Relaxed point defects in PmCeN2 (R-3m)

Each is one defect in a periodic cell, named by the atoms that it adds and removes. Nearby atoms may have rearranged, and its site needn't be the most stable one. Unless it was free, the lattice is the bulk crystal's, which may come from another functional.

O in place of one N atom (Ce28N55OPm28), relaxed in r2SCAN:
112
Lattice="1.7981 9.3432 0 -8.9905 -3.1144 0 -7.1924 20.7627 23.4947" pbc="T T T"
N -7.2 -0.015 0
N -3.58 0.001 0
O 0 0 0
N -5.403 3.128 0
N -1.789 3.1 0
N -3.613 6.228 0
N 0.008 6.244 0
Pm -7.191 2.078 1.447
Pm -3.596 2.074 1.447
Pm -1.798 5.191 1.445
Pm -3.598 8.306 1.447
Pm -8.991 -1.011 1.465
Pm -5.37 5.177 1.465
Pm -0.024 8.291 1.465
N -8.994 1.009 2.975
N -7.193 4.162 2.986
N -3.62 4.17 2.975
N -5.403 7.261 2.986
N -1.771 7.279 2.975
N -3.596 10.381 3.007
N 0.009 10.377 2.986
Ce -8.99 3.111 4.39
Ce -5.396 3.113 4.39
Ce -7.192 6.229 4.388
Ce -3.594 6.231 4.39
Ce -5.392 9.343 4.39
Ce -1.799 9.345 4.39
Ce -0.003 12.459 4.39
N -8.99 5.187 5.867
N -5.392 5.192 5.867
N -1.798 5.191 5.863
N -7.195 8.307 5.867
N -3.595 8.305 5.866
N -5.395 11.418 5.866
N -1.799 11.421 5.866
Ce -10.788 4.153 7.356
Ce -8.991 7.267 7.356
Ce -5.394 7.267 7.356
Ce -7.193 10.381 7.356
Ce -3.596 10.381 7.357
Ce -5.394 13.496 7.356
Ce -1.799 13.497 7.356
N -10.789 6.228 8.736
N -7.192 6.229 8.735
N -8.99 9.343 8.736
N -5.395 9.344 8.736
N -7.192 12.458 8.736
N -3.596 12.458 8.736
N -1.799 15.572 8.736
Pm -10.789 8.305 10.301
Pm -7.192 8.305 10.301
Pm -8.991 11.419 10.3
Pm -5.394 11.42 10.301
Pm -7.192 14.534 10.301
Pm -3.596 14.534 10.301
Pm -1.798 17.648 10.301
N -10.788 10.381 11.747
N -7.192 10.381 11.747
N -3.596 10.381 11.747
N -8.991 13.496 11.747
N -5.394 13.496 11.747
N -7.192 16.61 11.747
N -3.596 16.61 11.747
Pm -12.587 9.343 13.194
Pm -10.789 12.458 13.194
Pm -7.192 12.458 13.194
Pm -8.99 15.572 13.194
Pm -5.394 15.572 13.194
Pm -7.192 18.686 13.194
Pm -3.596 18.686 13.194
N -12.586 11.419 14.759
N -10.789 14.534 14.759
N -7.193 14.533 14.759
N -8.99 17.648 14.759
N -5.395 17.649 14.759
N -7.192 20.763 14.76
N -3.596 20.763 14.759
Ce -12.586 13.495 16.139
Ce -8.991 13.496 16.139
Ce -10.789 16.61 16.137
Ce -7.192 16.611 16.139
Ce -8.991 19.725 16.139
Ce -5.394 19.725 16.139
Ce -3.597 22.839 16.139
N -12.586 15.571 17.629
N -8.99 15.574 17.629
N -10.79 18.686 17.629
N -7.189 18.685 17.627
N -12.587 21.801 17.632
N -8.993 21.799 17.627
N -5.394 21.804 17.627
Ce -14.382 14.533 19.105
Ce -12.586 17.646 19.104
Ce -8.993 17.649 19.104
Ce -10.791 20.76 19.105
Ce -7.192 20.763 19.107
Ce -8.989 23.879 19.104
Ce -5.395 23.881 19.105
N -14.394 16.614 20.508
N -10.789 16.61 20.488
N -12.614 19.712 20.52
N -8.982 19.73 20.508
N -10.765 22.822 20.52
N -7.192 22.829 20.508
N -5.391 25.983 20.52
Pm -14.361 18.701 22.03
Pm -10.787 18.686 22.048
Pm -12.587 21.801 22.05
Pm -9.015 21.814 22.03
Pm -10.789 24.917 22.048
Pm -7.194 24.914 22.048
Pm -5.394 28.002 22.03
